Relaxed crystal structures

VO (Pbcm), relaxed in r2SCAN:
{"group": "Pbcm", "cell": {"a": 2.868, "b": 5.131, "c": 5.262}, "sites": [["V", "4c", 0.2794, 0.25, 0], ["O", "4d", 0.2231, 0.5768, 0.25]]}
